Relaxed point defects in ZnSnP2 (I-42d)

Each is one defect in a periodic cell, named by the atoms that it adds and removes. Nearby atoms may have rearranged, and its site needn't be the most stable one. Unless it was free, the lattice is the bulk crystal's, which may come from another functional.

One interstitial Sn atom (P24Sn13Zn12, charge +1, atomic moments summing to 0.6 μB), relaxed in r2SCAN:
49
Lattice="2.8252 -8.4756 -5.6624 2.8252 8.4756 -5.6624 8.4756 -2.8252 5.6624" pbc="T T T"
Zn 5.813 -2.711 -8.316
P 4.307 1.5 -7.167
P 4.193 -4.242 -7.045
P 7.135 -1.407 -6.995
Sn 5.702 -5.686 -5.663
Zn 2.838 -2.834 -5.676
Zn 8.444 -2.787 -5.612
Sn 5.642 0.045 -5.629
Sn 11.273 -0.033 -5.562
Zn 2.946 8.379 -5.547
P 12.768 -4.271 -4.263
P 4.143 -1.442 -4.264
P 4.139 4.304 -4.339
P 4.164 -7.06 -4.217
P 7.233 -4.279 -4.244
P 9.719 -1.408 -4.171
P 7.188 1.449 -4.243
Zn 2.884 -5.61 -2.854
Sn 5.695 -2.844 -2.858
Zn 2.862 -0.038 -2.853
Sn 5.584 2.835 -2.905
Sn 5.733 -8.423 -2.817
Zn 8.544 -5.698 -2.848
Sn 11.281 -2.843 -2.83
Zn 8.42 0.012 -2.812
P 6.829 4.616 -1.679
P 4.257 1.285 -1.459
P 9.79 1.41 -1.465
P 7.144 -6.94 -1.379
P 4.293 -4.361 -1.425
P 9.904 -4.38 -1.418
P 1.466 -1.289 -1.405
P 7.061 -1.308 -1.414
P 9.7 -10.336 -1.095
Sn 8.163 3.113 -0.27
Zn 11.369 -0.085 -0.199
Zn 5.712 0.067 -0.051
Zn 5.69 -5.653 -0.006
Sn 8.477 -2.852 -0.031
Sn 2.952 -2.77 -0.022
P 10.031 -7.064 1.427
P 6.966 -4.24 1.412
P 4.438 -1.294 1.382
P 7.046 1.393 1.401
P 9.969 -1.464 1.451
Sn 9.828 1.409 1.466
Zn 5.662 -2.791 2.726
Sn 8.517 -5.626 2.834
Sn 8.155 -0.359 3.084

P in place of one Zn atom (P25Sn12Zn11, charge +3), relaxed in r2SCAN:
48
Lattice="2.8252 -8.4756 -5.6624 2.8252 8.4756 -5.6624 8.4756 -2.8252 5.6624" pbc="T T T"
Zn 5.736 -2.811 -8.504
Sn 8.475 -0.079 -8.462
Zn 5.561 2.832 -8.493
P 4.228 -4.057 -7.106
P 4.239 1.536 -7.056
P 7.035 -1.541 -7.029
Sn 5.669 -5.609 -5.754
Zn 8.445 -2.869 -5.655
Zn 2.835 2.838 -5.673
Zn 8.455 2.808 -5.695
Sn 5.618 0.001 -5.62
Sn 11.25 0.02 -5.585
Sn 5.694 5.617 -5.583
P 4.056 -7.12 -4.322
P 12.901 -4.158 -4.317
P 9.721 -1.437 -4.251
P 7.185 1.413 -4.258
P 7.142 -4.27 -4.225
P 4.069 -1.423 -4.213
P 4.115 4.222 -4.242
Sn 11.213 2.826 -2.856
Zn 8.486 -5.651 -2.847
Sn 5.639 -2.81 -2.829
Sn 11.282 -2.748 -2.815
Zn 8.443 -0.004 -2.847
Zn 2.836 0.068 -2.83
Sn 5.664 2.808 -2.843
Zn 8.486 5.557 -2.83
P 7.068 -6.954 -1.454
P 4.211 -4.365 -1.453
P 9.9 -4.359 -1.457
P 7.058 -1.288 -1.419
P 4.257 1.286 -1.408
P 9.886 1.262 -1.43
P 7.047 4.349 -1.402
P 9.963 -10.065 -1.349
P 1.351 -1.225 -1.339
Sn 8.469 2.791 -0.065
Zn 11.287 -5.615 -0.015
Sn 8.49 -2.814 -0.039
P 0.006 0.003 0
Zn 5.682 0.01 -0.002
P 10.004 -7.016 1.418
P 6.935 -4.233 1.36
P 10.034 -1.419 1.387
P 6.966 1.409 1.441
P 4.413 -1.405 1.45
Sn 8.566 0.011 2.794

Zn in place of one P atom (P23Sn12Zn13, charge -1), loosely relaxed in r2SCAN:
48
Lattice="2.8252 -8.4756 -5.6624 2.8252 8.4756 -5.6624 8.4756 -2.8252 5.6624" pbc="T T T"
Zn 5.702 -2.775 -8.521
Zn 5.452 2.931 -8.281
P 4.314 -4.081 -7.14
P 7.126 -1.563 -7.048
P 4.222 1.453 -7.003
Zn 2.913 -2.837 -5.702
Zn 8.522 -2.84 -5.652
Sn 5.611 -5.679 -5.616
Sn 5.714 -0.062 -5.635
Zn 2.818 2.832 -5.644
Zn 3.878 -7.112 -4.339
P 12.817 -4.265 -4.296
P 7.241 -4.234 -4.26
P 7.219 1.411 -4.252
P 4.136 4.24 -4.267
P 4.139 -1.429 -4.225
P 9.811 -1.415 -4.242
Sn 5.703 -2.854 -2.857
Sn 11.323 -2.855 -2.851
Sn 5.562 -8.318 -2.789
Zn 8.489 -5.656 -2.834
Zn 2.856 0.012 -2.818
Zn 8.501 -0.012 -2.836
Sn 5.664 2.817 -2.848
P 9.805 -9.993 -1.533
P 7.144 -6.947 -1.365
P 4.263 -4.363 -1.409
P 9.918 -4.374 -1.413
P 7.071 -1.299 -1.412
P 1.39 -1.242 -1.396
P 4.257 1.325 -1.433
P 9.913 1.298 -1.43
P 7.083 4.345 -1.434
Zn 11.075 5.629 -0.124
Sn 8.523 -8.483 0.007
Zn 5.701 -5.675 -0.011
Sn 2.821 -2.782 0.006
Sn 8.503 -2.824 -0.013
Zn 5.619 -0.019 -0.022
Sn 8.448 2.783 -0.002
P 10.074 -7.059 1.421
P 6.944 -4.219 1.395
P 10.019 -1.414 1.426
P 4.28 -1.347 1.424
P 6.919 1.37 1.406
Zn 5.578 -2.811 2.743
Sn 8.494 -5.617 2.822
Sn 8.501 0.029 2.834

Zn in place of one P atom (P23Sn12Zn13, charge -3), loosely relaxed in r2SCAN:
48
Lattice="2.8252 -8.4756 -5.6624 2.8252 8.4756 -5.6624 8.4756 -2.8252 5.6624" pbc="T T T"
Zn 5.688 -2.796 -8.503
Zn 5.608 2.868 -8.424
P 4.279 -4.091 -7.115
P 7.123 -1.548 -7.06
P 4.217 1.545 -7.005
Zn 2.859 -2.841 -5.679
Sn 5.692 -0.024 -5.683
Zn 8.503 -2.83 -5.65
Sn 5.49 -5.748 -5.536
P 7.212 -4.243 -4.281
P 12.859 -4.227 -4.295
P 9.821 -1.407 -4.251
P 7.225 1.419 -4.283
P 4.16 4.259 -4.265
Zn 3.823 -7.094 -4.208
P 4.143 -1.417 -4.244
Sn 5.561 -8.369 -2.933
Sn 5.68 -2.874 -2.86
Zn 8.456 -5.651 -2.831
Sn 11.36 -2.813 -2.837
Zn 2.86 0.012 -2.807
Zn 8.497 -0.005 -2.844
Sn 5.665 2.804 -2.847
P 9.859 -10.044 -1.466
P 7.102 -6.983 -1.412
P 4.217 -4.337 -1.412
P 9.914 -4.348 -1.428
P 1.386 -1.28 -1.438
P 7.06 -1.296 -1.428
P 4.238 1.346 -1.414
P 9.894 1.31 -1.419
P 7.086 4.337 -1.419
Zn 5.687 -5.657 -0.074
Sn 8.533 -8.462 -0.015
Sn 8.488 -2.816 -0.012
Sn 2.871 -2.741 0.005
Zn 5.601 -0.019 -0.02
Zn 11.28 0.016 0.037
Sn 8.458 2.8 0.043
P 10.025 -7.051 1.443
P 6.931 -4.238 1.373
P 9.997 -1.403 1.446
P 6.908 1.366 1.417
P 4.375 -1.399 1.478
Sn 8.488 -5.639 2.785
Zn 5.642 -2.842 2.79
Sn 8.473 0.013 2.87
Zn 8.433 -2.841 5.564

Zn in place of one Sn atom (P24Sn11Zn13, charge -2), relaxed in r2SCAN:
48
Lattice="2.8252 -8.4756 -5.6624 2.8252 8.4756 -5.6624 8.4756 -2.8252 5.6624" pbc="T T T"
Zn 5.711 -2.797 -8.447
Sn 8.423 -0.049 -8.442
Zn 5.603 2.791 -8.447
P 4.24 -4.121 -7.066
P 6.985 -1.46 -6.991
P 4.313 1.458 -6.992
Sn 5.656 -5.659 -5.654
Zn 8.436 -2.795 -5.71
Zn 5.655 0.006 -5.667
Sn 11.283 0.003 -5.65
Zn 2.87 2.791 -5.706
Sn 5.651 5.628 -5.655
Zn 2.829 8.469 -5.657
Zn 2.857 -2.785 -5.619
Zn 8.438 2.778 -5.637
P 4.197 -1.337 -4.337
P 7.113 1.334 -4.328
P 4.117 -7.067 -4.232
P 7.176 -4.225 -4.243
P 12.835 -4.236 -4.221
P 9.767 -1.432 -4.243
P 4.112 4.222 -4.235
Sn 5.593 -2.782 -2.885
Zn 2.869 -0.06 -2.878
Zn 8.444 0.039 -2.883
Sn 5.7 2.775 -2.89
Zn 8.474 -5.638 -2.832
Sn 11.346 -2.772 -2.781
Sn 11.298 2.821 -2.831
Zn 8.465 5.641 -2.839
P 9.879 -10.006 -1.413
P 7.059 -6.952 -1.425
P 4.244 -4.354 -1.422
P 9.898 -4.353 -1.415
P 1.423 -1.3 -1.415
P 7.06 -1.302 -1.433
P 4.234 1.298 -1.431
P 9.883 1.285 -1.413
P 7.049 4.345 -1.414
Sn 8.473 -2.825 -0.01
Zn 5.646 -0.004 -0.019
Sn 8.485 2.838 0.003
P 10.012 -7.063 1.419
P 6.939 -4.249 1.404
P 4.344 -1.402 1.421
P 10.012 -1.418 1.418
P 6.945 1.409 1.413
Sn 8.486 -0.002 2.833

Zn in place of one Sn atom (P24Sn11Zn13, charge -1, atomic moments summing to 0.6 μB), relaxed in r2SCAN:
48
Lattice="2.8252 -8.4756 -5.6624 2.8252 8.4756 -5.6624 8.4756 -2.8252 5.6624" pbc="T T T"
Zn 5.687 -2.803 -8.453
Sn 8.434 -0.029 -8.46
Zn 5.622 2.801 -8.459
P 4.239 -4.124 -7.076
P 6.973 -1.457 -7.022
P 4.335 1.451 -7.016
Sn 5.656 -5.655 -5.657
Zn 8.433 -2.789 -5.685
Sn 11.292 0.005 -5.655
Zn 2.867 2.785 -5.682
Sn 5.656 5.638 -5.659
Zn 2.851 -2.789 -5.624
Zn 5.645 0.004 -5.601
Zn 8.45 2.787 -5.636
P 4.189 -1.355 -4.334
P 7.12 1.346 -4.328
P 4.115 -7.066 -4.243
P 7.174 -4.222 -4.247
P 12.839 -4.236 -4.236
P 9.764 -1.421 -4.247
P 4.123 4.216 -4.241
Sn 5.598 -2.787 -2.873
Zn 2.864 -0.054 -2.868
Zn 8.443 0.027 -2.868
Sn 5.695 2.771 -2.864
Zn 8.475 -5.639 -2.832
Sn 11.336 -2.786 -2.791
P 9.88 -10.006 -1.416
P 7.059 -6.948 -1.42
P 4.244 -4.358 -1.415
P 9.894 -4.353 -1.419
P 1.419 -1.302 -1.415
P 7.055 -1.299 -1.431
P 4.229 1.291 -1.428
P 9.883 1.278 -1.423
P 7.049 4.358 -1.419
Sn 8.468 -2.826 -0.013
Zn 0.006 -0.002 -0.003
Zn 5.648 -0.004 -0.015
Sn 8.479 2.832 0.012
P 10.017 -7.066 1.419
P 6.938 -4.248 1.409
P 4.347 -1.404 1.422
P 10.014 -1.423 1.411
P 6.939 1.407 1.412
Sn 8.479 -5.655 2.826
Zn 5.647 -2.828 2.822
Sn 8.483 -0.004 2.829

Sn in place of one Zn atom (P24Sn13Zn11, charge +2), loosely relaxed in r2SCAN:
48
Lattice="2.8252 -8.4756 -5.6624 2.8252 8.4756 -5.6624 8.4756 -2.8252 5.6624" pbc="T T T"
Zn 5.705 -2.861 -8.469
Zn 5.597 2.855 -8.456
Sn 8.514 -0.046 -8.447
P 4.235 -4.102 -7.069
P 7.052 -1.534 -7.064
P 4.237 1.528 -7.064
Sn 5.708 -5.601 -5.699
Zn 8.469 -2.83 -5.667
Sn 14.124 -2.825 -5.662
Zn 8.464 2.815 -5.681
Sn 5.649 0.002 -5.648
Sn 11.26 0.039 -5.619
Sn 5.688 5.602 -5.621
P 4.114 -1.417 -4.251
P 9.745 -1.417 -4.254
P 7.188 1.417 -4.253
P 4.109 4.22 -4.252
P 4.192 -6.987 -4.176
P 12.756 -4.313 -4.173
P 7.192 -4.223 -4.229
Zn 2.867 0.046 -2.873
Sn 11.244 2.788 -2.879
Zn 8.435 5.588 -2.87
Zn 8.483 -5.639 -2.837
Sn 5.649 -2.811 -2.832
Sn 11.25 -2.781 -2.79
Zn 8.455 -0.004 -2.844
Sn 5.652 2.812 -2.847
P 9.814 -9.938 -1.498
P 1.483 -1.363 -1.492
P 7.071 -6.931 -1.423
P 4.24 -4.361 -1.427
P 9.874 -4.358 -1.409
P 7.061 -1.289 -1.415
P 4.243 1.291 -1.414
P 9.878 1.273 -1.422
P 7.042 4.355 -1.417
Sn 8.424 2.783 -0.051
Zn 11.298 -5.628 -0.006
Sn 8.464 -2.82 -0.006
Zn 5.659 -0.001 -0.014
Zn 11.301 0 -0.012
P 10.02 -7.052 1.411
P 6.926 -4.244 1.392
P 4.371 -1.406 1.412
P 10.014 -1.414 1.401
P 6.924 1.41 1.417
Sn 8.527 0.044 2.778

Sn in place of one Zn atom (P24Sn13Zn11, charge +1, atomic moments summing to 0.5 μB), relaxed in r2SCAN:
48
Lattice="2.8252 -8.4756 -5.6624 2.8252 8.4756 -5.6624 8.4756 -2.8252 5.6624" pbc="T T T"
Zn 5.708 -2.864 -8.465
Sn 8.509 -0.04 -8.464
Zn 5.599 2.84 -8.465
P 4.234 -4.107 -7.076
P 7.06 -1.536 -7.066
P 4.239 1.527 -7.061
Sn 5.682 -5.618 -5.689
Zn 8.479 -2.822 -5.667
Zn 8.47 2.816 -5.664
Sn 5.657 -0.004 -5.65
Sn 11.232 0.072 -5.648
Sn 5.721 5.572 -5.642
P 4.113 -1.423 -4.254
P 9.753 -1.411 -4.25
P 4.119 4.22 -4.251
P 4.183 -6.994 -4.169
P 7.191 -4.218 -4.249
P 7.191 1.415 -4.245
P 12.749 -4.316 -4.132
Zn 2.869 0.04 -2.88
Sn 11.28 2.796 -2.867
Zn 8.442 5.621 -2.861
Zn 8.468 -5.636 -2.848
Sn 5.646 -2.825 -2.833
Sn 11.246 -2.792 -2.779
Zn 8.469 0.001 -2.833
Sn 5.657 2.817 -2.839
P 9.774 -9.87 -1.502
P 1.563 -1.408 -1.496
P 7.038 -6.89 -1.435
P 4.272 -4.403 -1.435
P 9.855 -4.367 -1.397
P 7.06 -1.29 -1.419
P 4.239 1.293 -1.416
P 9.886 1.29 -1.412
P 7.055 4.366 -1.422
Zn 11.293 -5.643 -0.008
Sn 8.447 -2.828 0.006
Zn 5.648 -0.009 -0.018
Zn 11.301 0 -0.006
Sn 8.435 2.805 -0.033
P 10.018 -7.066 1.409
P 6.922 -4.24 1.425
P 4.375 -1.412 1.408
P 10.003 -1.41 1.407
P 6.912 1.417 1.403
Sn 8.497 0.052 2.776
Sn 8.461 -2.849 5.612
